Relaxed structures from a DFT study of these cases:
- tetrakis(dimethylamido)hafnium adsorbed on a full inhibitor layer of butanethiol (bound by BuSH → C4H9S* + H*; 5.1 per nm²) on bare C54-TiSi2(001)
- the reaction Hf(NMe2)4 → C8H23HfN4* + H* (by C-H scission; Hf(NMe2)4 = tetrakis(dimethylamido)hafnium) at a full inhibitor layer of butanethiol (bound by BuSH → C4H9S* + H*; 5.1 per nm²) on bare C54-TiSi2(001)
- the reaction Hf(NMe2)4 → Hf(NMe2)3* + NMe2* (Hf(NMe2)4 = tetrakis(dimethylamido)hafnium) at a full inhibitor layer of butanethiol (bound by BuSH → C4H9S* + H*; 5.1 per nm²) on bare C54-TiSi2(001)
- the reaction [C4H9S]* + Hf(NMe2)4 → NMe2* + [C4H9S]Hf(NMe2)3 (Hf(NMe2)4 = tetrakis(dimethylamido)hafnium) at a full inhibitor layer of butanethiol (bound by BuSH → C4H9S* + H*; 5.1 per nm²) on bare C54-TiSi2(001)
- tetrakis(dimethylamido)hafnium adsorbed on a full inhibitor layer of butanethiol (bound by BuSH → C4H9S* + H*; 5.1 per nm²), less one molecule per cell, on bare C54-TiSi2(001)
- the reaction [C4H9S]* + Hf(NMe2)4 → NMe2* + [C4H9S]Hf(NMe2)3 (Hf(NMe2)4 = tetrakis(dimethylamido)hafnium) at a full inhibitor layer of butanethiol (bound by BuSH → C4H9S* + H*; 5.1 per nm²), less one molecule per cell, on bare C54-TiSi2(001)
- the reaction Hf(NMe2)4 → C8H23HfN4* + H* (by C-H scission; Hf(NMe2)4 = tetrakis(dimethylamido)hafnium) at a full inhibitor layer of butanethiol (bound by BuSH → C4H9S* + H*; 5.1 per nm²), less one molecule per cell, on bare C54-TiSi2(001)

They can include metastable forms and reference structures, such as a clean host or a free molecule. Learned potentials proposed many of the starting structures, and made any amorphous part.

A slab (C40H104HfN4S8Si64Ti32), relaxed in r2SCAN+rVV10 with the first 48 atoms held:
253
Lattice="12.5473 0 0 -1.763 12.492 0 0 0 32.5" pbc="T T F"
Si 4.962 0.254 6
Ti 2.242 0.781 6
Si 12.07 1.307 6
Si 9.447 1.816 6
Ti 6.727 2.342 6
Si 4.008 2.869 6
Si 1.384 3.377 6
Ti 11.212 3.904 6
Si 8.493 4.43 6
Si 5.869 4.939 6
Ti 3.15 5.465 6
Si 0.43 5.992 6
Si 10.354 6.5 6
Ti 7.634 7.027 6
Si 4.915 7.553 6
Si 2.292 8.062 6
Ti -0.428 8.588 6
Si 9.4 9.115 6
Si 6.776 9.623 6
Ti 4.057 10.15 6
Si 1.338 10.676 6
Si -1.286 11.184 6
Ti 8.542 11.711 6
Si 5.822 12.238 6
Ti 0 0 8.127
Si 9.828 0.527 8.127
Si 7.204 1.035 8.127
Ti 4.485 1.562 8.127
Si 1.765 2.088 8.127
Si 11.689 2.596 8.127
Ti 8.97 3.123 8.127
Si 6.25 3.65 8.127
Si 3.627 4.158 8.127
Ti 0.907 4.684 8.127
Si 10.735 5.211 8.127
Si 8.112 5.719 8.127
Ti 5.392 6.246 8.127
Si 2.673 6.773 8.127
Si 0.049 7.281 8.127
Ti 9.877 7.808 8.127
Si 7.158 8.334 8.127
Si 4.534 8.842 8.127
Ti 1.815 9.369 8.127
Si -0.905 9.896 8.127
Si 9.019 10.404 8.127
Ti 6.299 10.931 8.127
Si 3.58 11.457 8.127
Si 0.956 11.965 8.127
Si -0.003 3.641 10.242
Si 6.323 7.261 10.216
Ti 3.59 7.79 10.229
Si 0.885 8.314 10.243
Si 5.275 9.853 10.23
Si 3.591 0.505 10.258
Si 0.949 1.035 10.257
Ti 10.784 1.555 10.304
Si 8.049 2.105 10.267
Si 5.458 2.562 10.293
Ti 2.693 3.156 10.304
Si 9.899 4.199 10.262
Ti 7.197 4.674 10.268
Si 4.476 5.182 10.289
Si 1.831 5.72 10.268
Ti -0.86 6.24 10.288
Si 8.914 6.815 10.312
Si 10.758 8.856 10.266
Ti 8.044 9.388 10.349
Si 2.779 10.42 10.319
Ti 0.021 10.943 10.334
Si 9.861 11.387 10.292
Si 7.308 12.013 10.252
Ti 4.564 12.463 10.407
Si 6.584 10.816 12.12
Si 11.504 0.165 12.318
Si 3.15 1.698 12.258
Si 10.233 2.995 12.314
Si -0.41 4.774 12.302
Si 6.577 5.958 12.286
Si 3.868 6.474 12.338
Si 2.755 8.981 12.273
Si 0.364 9.423 12.333
Ti 0.454 2.334 12.435
Si 7.693 3.383 12.445
Si 11.061 7.573 12.371
Ti 5.701 8.449 12.391
Ti 8.545 0.926 12.482
Ti 4.933 3.769 12.466
Si 2.229 4.522 12.522
Ti 9.403 5.538 12.485
Ti 1.23 6.952 12.452
Ti 10.336 10.043 12.497
Ti 2.307 11.694 12.48
Si -0.328 12.367 12.523
Si 8.349 8.124 12.605
Si 5.819 1.183 12.698
H 5.916 5.065 13.481
H 4.678 7.239 13.523
H 7.105 0.959 13.64
H 10.578 6.559 13.578
H 8.749 6.94 13.603
H 5.016 0.227 13.742
H 5.528 2.436 13.657
H 7.157 8.483 13.69
S 4.083 9.98 13.747
Si 8.25 11.447 13.65
S 3.319 3.777 14.418
S 0.725 11.544 14.432
S 8.523 4.304 14.453
S -0.109 2.019 14.69
S 0.585 6.573 14.702
S 9.38 0.603 14.949
S 9.373 9.994 14.935
H 7.151 6.249 15.008
H 2.991 8.312 15.121
H 3.204 1.24 15.178
H 11.546 4.221 15.208
H 4.571 5.692 15.217
C 3.513 9.246 15.341
H 5.493 11.976 15.269
H 0.731 8.881 15.435
H -0.92 8.271 15.483
H 10.451 12.092 15.468
C 3.697 5.15 15.583
C 7.633 5.453 15.582
H 2.834 5.821 15.586
C 2.757 0.377 15.674
C 0.122 8.021 15.719
H 2.792 9.963 15.737
C 11.78 3.323 15.784
C 6.201 12.459 15.945
H 1.768 0.673 16.025
H 7.018 1.898 15.989
H 9.47 6.48 15.968
H 5.509 9.722 16.036
C 10.324 11.151 16.01
H 6.857 4.881 16.1
H -1.237 10.688 16.092
H 10.839 2.918 16.169
H 5.084 8.036 16.193
C 4.686 9.051 16.3
C 8.654 6.03 16.547
H 2.852 12.116 16.459
H 0.894 4.408 16.592
H 6.599 11.71 16.638
C 7.323 1.12 16.701
C 1.846 12.362 16.821
C 0.19 3.64 16.927
H 4.812 3.894 16.934
H 7.577 7.859 16.858
C 3.945 4.567 16.964
H 9.1 5.221 17.139
H 6.403 0.744 17.163
H 0.788 2.757 17.179
C 0.279 7.679 17.193
H 1.417 11.43 17.208
H 9.123 2.122 17.327
H 3.089 3.952 17.261
H 8.735 11.857 17.285
H 1.274 7.247 17.359
C 9.731 11.412 17.382
H -0.05 0.801 17.54
H -0.437 6.893 17.453
C 8.051 7.08 17.467
H 4.263 1.759 17.625
H 5.054 6.245 17.718
C 4.274 9.328 17.743
C 8.214 1.719 17.784
H 9.901 8.144 17.763
H 3.885 10.351 17.796
H 7.191 3.625 17.92
H 11.363 4.965 17.926
H -0.82 9.412 17.863
H 9.613 10.479 17.943
C 3.7 0.883 17.961
C 4.177 5.655 18.005
H 3.327 6.349 17.991
H 3.44 8.674 18.025
H 0.921 9.575 17.972
H 7.26 6.625 18.075
C 0.095 8.871 18.125
C 10.645 12.378 18.135
H 2.692 1.244 18.199
C -0.545 4.111 18.178
H -0.895 11.946 18.187
C 9.104 7.704 18.367
H 6.294 9.745 18.412
H 8.536 0.918 18.463
H 11.326 3.316 18.515
C 7.51 2.811 18.577
C 5.419 9.169 18.733
H 5.73 8.126 18.823
H 1.086 5.289 18.981
H 9.557 6.954 19.022
H 8.684 8.493 18.997
H 3.593 12.442 19.026
H 6.618 2.421 19.075
C 4.335 0.295 19.215
H 8.162 3.24 19.341
C 0.413 4.488 19.299
H 5.188 4.383 19.438
C 4.361 5.097 19.409
C 11.926 0.229 19.536
H 10.928 0.674 19.509
H 1.032 3.631 19.582
C 0.038 8.452 19.588
H 2 11.926 19.573
H 3.461 4.572 19.74
H 5.135 9.517 19.728
H -0.835 7.822 19.776
H 0.924 7.874 19.862
H 0.049 0.943 20.02
H 4.378 1.027 20.025
H 7.682 11.09 20.034
H 4.577 5.888 20.131
H -0.114 4.83 20.192
H 10.11 11.83 20.166
H -0.018 9.315 20.256
H 6.91 5.654 20.515
H 2.799 9.343 20.491
H 7.691 7.237 20.618
H 6.197 11.456 20.926
H 3.366 7.756 21.039
C 7.252 11.197 21.042
H 9.309 9.444 21.073
C 7.322 6.399 21.211
C 3.069 8.75 21.38
H 7.762 12.048 21.519
H 8.186 5.929 21.71
H 3.565 11.376 21.724
N 7.396 9.987 21.816
H 2.152 8.647 21.981
C 8.783 9.623 22.023
N 4.134 9.372 22.126
N 6.331 6.851 22.165
H 5.304 5.009 22.338
H 8.861 8.698 22.609
H 9.338 10.404 22.566
C 3.776 10.706 22.571
Hf 5.998 8.798 22.682
C 5.814 5.757 22.962
H 2.885 10.698 23.217
H 4.592 11.156 23.151
H 6.614 5.236 23.511
H 5.091 6.118 23.699
N 6.071 8.974 24.718
H 4.07 8.371 24.939
H 8.053 9.654 24.868
C 7.204 9.4 25.508
C 4.932 8.655 25.552
H 6.968 10.291 26.111
H 5.144 7.82 26.238
H 7.535 8.616 26.207
H 4.627 9.513 26.171

A slab (C40H104HfN4S8Si64Ti32), relaxed in r2SCAN+rVV10 with the first 48 atoms held:
253
Lattice="12.5473 0 0 -1.763 12.492 0 0 0 32.5" pbc="T T F"
Si 4.962 0.254 6
Ti 2.242 0.781 6
Si 12.07 1.307 6
Si 9.447 1.816 6
Ti 6.727 2.342 6
Si 4.008 2.869 6
Si 1.384 3.377 6
Ti 11.212 3.904 6
Si 8.493 4.43 6
Si 5.869 4.939 6
Ti 3.15 5.465 6
Si 0.43 5.992 6
Si 10.354 6.5 6
Ti 7.634 7.027 6
Si 4.915 7.553 6
Si 2.292 8.062 6
Ti -0.428 8.588 6
Si 9.4 9.115 6
Si 6.776 9.623 6
Ti 4.057 10.15 6
Si 1.338 10.676 6
Si -1.286 11.184 6
Ti 8.542 11.711 6
Si 5.822 12.238 6
Ti 0 0 8.127
Si 9.828 0.527 8.127
Si 7.204 1.035 8.127
Ti 4.485 1.562 8.127
Si 1.765 2.088 8.127
Si 11.689 2.596 8.127
Ti 8.97 3.123 8.127
Si 6.25 3.65 8.127
Si 3.627 4.158 8.127
Ti 0.907 4.684 8.127
Si 10.735 5.211 8.127
Si 8.112 5.719 8.127
Ti 5.392 6.246 8.127
Si 2.673 6.773 8.127
Si 0.049 7.281 8.127
Ti 9.877 7.808 8.127
Si 7.158 8.334 8.127
Si 4.534 8.842 8.127
Ti 1.815 9.369 8.127
Si -0.905 9.896 8.127
Si 9.019 10.404 8.127
Ti 6.299 10.931 8.127
Si 3.58 11.457 8.127
Si 0.956 11.965 8.127
Si -0.002 3.641 10.239
Si 6.328 7.259 10.216
Ti 3.591 7.785 10.233
Si 0.885 8.31 10.244
Si 5.278 9.854 10.233
Si 3.586 0.503 10.256
Si 0.943 1.042 10.256
Ti 10.78 1.559 10.297
Si 8.048 2.104 10.269
Si 5.461 2.56 10.292
Ti 2.693 3.158 10.303
Si 9.902 4.195 10.267
Ti 7.2 4.671 10.273
Si 4.48 5.179 10.285
Si 1.828 5.72 10.272
Ti -0.862 6.241 10.283
Si 8.913 6.811 10.317
Si 10.761 8.856 10.265
Ti 8.051 9.384 10.346
Si 2.777 10.424 10.313
Ti 0.017 10.944 10.331
Si 9.857 11.395 10.295
Si 7.302 12.016 10.251
Ti 4.562 12.46 10.4
Si 6.627 10.801 12.122
Si 11.49 0.185 12.318
Si 3.142 1.697 12.253
Si 10.246 2.983 12.326
Si -0.409 4.775 12.292
Si 6.577 5.954 12.291
Si 3.887 6.468 12.34
Si 2.762 8.997 12.261
Si 0.368 9.428 12.323
Ti 0.461 2.327 12.439
Si 11.07 7.576 12.368
Ti 5.704 8.449 12.39
Ti 8.538 0.922 12.483
Si 7.714 3.387 12.464
Ti 4.933 3.768 12.464
Si 2.23 4.525 12.519
Ti 9.42 5.543 12.497
Ti 1.24 6.966 12.467
Ti 10.335 10.05 12.49
Ti 2.295 11.69 12.476
Si -0.336 12.373 12.515
Si 8.364 8.128 12.607
Si 5.801 1.176 12.682
H 5.923 5.051 13.484
H 4.672 7.248 13.533
H 7.085 0.942 13.619
H 5.53 2.435 13.644
H 10.609 6.566 13.591
H 8.753 6.94 13.611
H 5.002 0.226 13.736
H 7.162 8.485 13.684
S 4.096 10.021 13.71
Si 8.251 11.492 13.678
S 3.319 3.762 14.425
S 0.675 11.539 14.423
S 8.552 4.307 14.472
S -0.22 2.097 14.687
S 0.731 6.773 14.775
S 9.363 10.012 14.915
S 9.301 0.601 14.998
H 11.551 4.352 14.955
H -0.699 8.679 14.982
H 7.103 6.186 15.053
H 2.94 8.441 15.127
H 3.351 1.138 15.224
H 3.168 6.043 15.188
H 5.508 11.789 15.224
C 3.53 9.339 15.324
H 4.791 5.364 15.433
C 3.723 5.168 15.533
C -0.391 3.683 15.573
H 0.607 4.123 15.638
C 7.571 5.369 15.61
C 0.037 8.216 15.647
C 2.694 0.384 15.658
H 2.862 10.105 15.721
H 10.329 12.104 15.729
H 1.721 0.849 15.827
H 6.596 1.612 15.805
H 0.826 8.954 15.815
H 5.604 9.586 15.935
C 6.111 12.372 15.922
H 6.785 4.738 16.034
H -1.275 10.671 16.142
C 10.263 11.087 16.125
H 9.29 6.481 16.216
H 4.938 8.008 16.271
C 4.698 9.075 16.275
C 7.046 0.975 16.578
C 8.483 5.917 16.694
H 6.533 11.699 16.676
H 10.537 3.08 16.835
H 11.201 7.021 16.768
H 2.492 11.873 16.75
C 11.531 3.527 16.946
C 1.505 12.307 16.943
H 8.544 2.443 17.03
H 2.28 4.645 17.031
C 3.357 4.832 16.967
C -0.61 7.808 16.96
H 6.212 0.481 17.094
H 7.299 7.658 17.097
H 8.951 5.09 17.24
H 3.853 3.904 17.275
H -1.17 8.67 17.347
H 0.871 11.489 17.308
H 11.38 4.535 17.358
H 0.002 1.724 17.465
C 9.625 11.042 17.506
C 7.814 1.836 17.574
H 0.895 6.449 17.646
H 3.221 6.872 17.606
H 8.8 11.763 17.555
H 4.077 1.666 17.669
H 6.293 3.375 17.742
C 7.729 6.822 17.66
C 4.352 9.547 17.685
H 9.188 10.053 17.683
H 4.196 10.632 17.654
H 4.812 6.168 17.8
C -0.192 2.702 17.92
C 3.743 5.96 17.913
C 3.393 0.886 18.021
C 0.372 7.335 18.021
H 3.39 9.119 17.99
H 0.788 3.176 18.058
H 6.886 6.267 18.089
H 8.39 1.187 18.247
H 2.422 1.373 18.161
H 1.139 8.108 18.164
C 6.902 2.74 18.393
H 9.464 7.899 18.386
H 6.388 9.617 18.425
H -1.448 12.317 18.436
H -1.093 10.605 18.545
C 10.64 11.338 18.608
C 5.413 9.217 18.72
C 8.606 7.353 18.784
H 5.523 8.138 18.85
H 6.217 2.154 19.012
H 10.706 2.018 19.145
H 7.475 3.395 19.054
H 11.502 6.228 19.227
H 3.1 12.334 19.234
C 3.883 0.318 19.345
C 11.669 2.524 19.266
C -0.302 7.02 19.348
C 3.433 5.651 19.369
H 8.997 6.537 19.398
H 8.049 8.028 19.439
H 2.371 5.424 19.502
H 11.476 3.491 19.739
H 4.002 4.784 19.715
H -0.822 7.898 19.746
H 5.157 9.648 19.691
H 1.43 12.05 19.722
H 12.273 1.93 19.957
H 3.68 6.498 20.016
C 10.017 11.29 19.995
H 3.975 1.094 20.108
H 0.417 6.693 20.101
H 2.183 8.506 20.128
H 9.215 12.026 20.088
H 9.588 10.304 20.193
H 6.262 11.965 20.189
H 2.901 10.088 20.479
H 10.752 11.498 20.775
C 2.391 9.233 20.927
H 7.164 10.598 20.854
H 6.993 6.42 20.957
C 6.569 11.472 21.127
H 1.415 9.578 21.306
H 6.034 0.302 21.455
H 5.379 6.257 21.664
H 7.228 12.176 21.661
C 6.409 6.549 21.879
H 2.312 6.725 21.944
H 8.483 8.306 21.873
N 5.43 11.089 21.927
N 3.198 8.654 21.976
C 4.648 12.241 22.328
N 6.453 7.911 22.36
H 6.813 5.846 22.622
C 2.522 7.553 22.636
C 7.791 8.332 22.728
Hf 4.988 9.262 22.726
H 6.995 0.455 22.938
H 3.778 11.937 22.92
H 1.561 7.869 23.071
H 7.785 9.365 23.104
H 3.135 7.155 23.452
H 8.22 7.7 23.519
H 2.804 10.259 24.503
N 4.712 9.409 24.747
C 3.511 10.002 25.298
H 6.517 8.532 25.361
C 5.623 8.991 25.788
H 3.725 10.919 25.868
H 2.995 9.309 25.98
H 5.946 9.837 26.415
H 5.16 8.252 26.46

A slab (C32H80S8Si64Ti32), relaxed in r2SCAN+rVV10 with the first 48 atoms held:
216
Lattice="12.5473 0 0 -1.763 12.492 0 0 0 27.5" pbc="T T F"
Si 4.962 0.254 6
Ti 2.242 0.781 6
Si 12.07 1.307 6
Si 9.447 1.816 6
Ti 6.727 2.342 6
Si 4.008 2.869 6
Si 1.384 3.377 6
Ti 11.212 3.904 6
Si 8.493 4.43 6
Si 5.869 4.939 6
Ti 3.15 5.465 6
Si 0.43 5.992 6
Si 10.354 6.5 6
Ti 7.634 7.027 6
Si 4.915 7.553 6
Si 2.292 8.062 6
Ti -0.428 8.588 6
Si 9.4 9.115 6
Si 6.776 9.623 6
Ti 4.057 10.15 6
Si 1.338 10.676 6
Si -1.286 11.184 6
Ti 8.542 11.711 6
Si 5.822 12.238 6
Ti 0 0 8.127
Si 9.828 0.527 8.127
Si 7.204 1.035 8.127
Ti 4.485 1.562 8.127
Si 1.765 2.088 8.127
Si 11.689 2.596 8.127
Ti 8.97 3.123 8.127
Si 6.25 3.65 8.127
Si 3.627 4.158 8.127
Ti 0.907 4.684 8.127
Si 10.735 5.211 8.127
Si 8.112 5.719 8.127
Ti 5.392 6.246 8.127
Si 2.673 6.773 8.127
Si 0.049 7.281 8.127
Ti 9.877 7.808 8.127
Si 7.158 8.334 8.127
Si 4.534 8.842 8.127
Ti 1.815 9.369 8.127
Si -0.905 9.896 8.127
Si 9.019 10.404 8.127
Ti 6.299 10.931 8.127
Si 3.58 11.457 8.127
Si 0.956 11.965 8.127
Si 0.003 3.641 10.241
Si 6.325 7.256 10.217
Ti 3.59 7.792 10.234
Si 0.886 8.312 10.247
Si 5.272 9.85 10.221
Si 7.311 12.017 10.245
Si 3.582 0.501 10.259
Si 0.94 1.036 10.26
Ti 10.778 1.561 10.302
Si 8.046 2.109 10.268
Si 5.458 2.559 10.293
Ti 2.695 3.155 10.3
Si 9.899 4.203 10.264
Ti 7.197 4.674 10.272
Si 4.477 5.182 10.285
Si 1.833 5.716 10.271
Ti -0.859 6.241 10.29
Si 8.911 6.819 10.314
Si 10.759 8.855 10.263
Ti 8.041 9.395 10.348
Si 2.779 10.418 10.333
Ti 0.018 10.942 10.33
Si 9.859 11.394 10.29
Ti 4.566 12.452 10.399
Si 6.551 10.832 12.104
Si 11.47 0.169 12.32
Si 3.129 1.698 12.257
Si 10.244 3.004 12.318
Si -0.41 4.767 12.305
Si 6.591 5.959 12.294
Si 3.877 6.475 12.333
Si 2.756 8.974 12.297
Si 0.367 9.427 12.335
Ti 0.451 2.32 12.441
Si 11.077 7.586 12.369
Ti 5.705 8.454 12.38
Ti 8.556 0.932 12.467
Si 7.726 3.402 12.465
Ti 4.934 3.774 12.459
Si 2.232 4.51 12.518
Ti 9.419 5.558 12.493
Ti 1.236 6.949 12.459
Ti 10.35 10.062 12.489
Ti 2.26 11.682 12.491
Si -0.359 12.358 12.512
Si 8.355 8.129 12.592
Si 5.784 1.169 12.655
H 5.936 5.063 13.485
H 4.698 7.244 13.508
H 7.088 0.972 13.568
H 5.539 2.431 13.614
H 10.601 6.583 13.588
H 8.765 6.965 13.608
Si 8.21 11.441 13.649
H 5.01 0.222 13.718
H 7.144 8.48 13.671
S 4.077 9.989 13.768
S 3.357 3.814 14.44
S 8.58 4.341 14.475
S 0.646 11.558 14.469
S -0.103 1.924 14.691
S 0.656 6.586 14.721
S 9.339 9.926 14.856
S 9.305 0.585 14.971
H 2.569 1.381 15.05
H 3.224 6.126 15.083
H 7.288 6.321 15.109
H 5.441 11.907 15.122
H 11.542 4.093 15.273
H 4.85 5.459 15.332
H 2.929 8.461 15.267
H 0.65 8.924 15.389
C 3.693 9.228 15.417
C 3.784 5.272 15.468
C 2.866 0.466 15.564
H 3.956 0.461 15.635
H 6.67 1.824 15.572
C 7.689 5.455 15.642
H -0.931 8.171 15.566
C 0.142 8.019 15.731
H 4.63 8.73 15.685
C -0.328 3.386 15.762
H 0.644 3.879 15.848
C 6.024 12.487 15.838
H 9.993 12.022 15.924
H 6.858 4.886 16.066
H 3.827 11.206 16.246
H 9.541 6.349 16.25
C 9.952 10.98 16.252
C 6.991 1.168 16.391
H 2.239 10.493 16.371
H 10.972 10.642 16.444
C 3.306 10.27 16.458
C 8.672 5.874 16.723
H 6.34 11.83 16.652
H 1.145 0.365 16.844
H 6.072 0.758 16.828
C 2.234 0.405 16.941
C 3.453 5.033 16.929
H 8.485 2.601 16.955
H 10.664 2.589 16.998
H 2.365 4.964 17.048
C 11.686 2.963 17.119
H 7.986 10.883 17.055
H 2.226 2.519 17.232
H 9.045 4.976 17.23
C 0.433 7.733 17.197
H 7.744 7.74 17.246
H 3.87 4.078 17.262
H 1.498 7.503 17.312
C 7.721 1.991 17.447
H 3.641 7.112 17.412
C 9.007 10.779 17.428
H -0.27 2.121 17.496
H -0.102 6.826 17.499
H 0.784 11.987 17.465
H 6.164 3.497 17.557
C 2.633 1.64 17.742
H 3.724 1.751 17.706
H 11.23 4.976 17.724
H 5.091 6.184 17.7
C 4 6.155 17.799
C 8.069 6.823 17.752
H 9.088 9.747 17.788
H 0.595 9.786 17.815
H 4.695 9.541 17.935
C 3.641 9.844 17.886
H -1.007 9.112 17.999
H 8.254 1.322 18.136
C 11.713 4.089 18.146
C 0.057 8.882 18.121
H 11.046 0.278 18.201
C 6.768 2.884 18.232
H 7.172 6.369 18.187
H 3.055 8.961 18.157
H 0.206 4.373 18.344
H 9.98 7.575 18.452
C 9.218 11.748 18.591
H 3.992 11.832 18.688
H 6.076 2.287 18.833
H 7.303 3.558 18.906
C 9.059 7.152 18.862
C 3.378 10.951 18.899
H 2.332 11.266 18.88
H -1.187 11.467 18.852
C 2.169 1.618 19.191
H 8.325 11.719 19.227
H 1.08 1.546 19.256
H 9.971 3.449 19.266
C 3.612 6.003 19.262
C 11.023 3.692 19.445
H 2.524 5.997 19.377
H 9.333 6.251 19.417
C 10.441 11.423 19.438
H 8.647 7.872 19.574
C 0.349 8.574 19.583
H 2.586 0.761 19.729
H 2.475 2.525 19.717
H 3.992 5.062 19.669
H 1.409 8.357 19.734
H 11.492 2.805 19.882
H 4.01 6.816 19.875
H -0.215 7.697 19.914
H 10.36 10.416 19.854
H 3.605 10.622 19.915
H 11.063 4.491 20.19
H 0.083 9.41 20.232
H 10.548 12.121 20.271
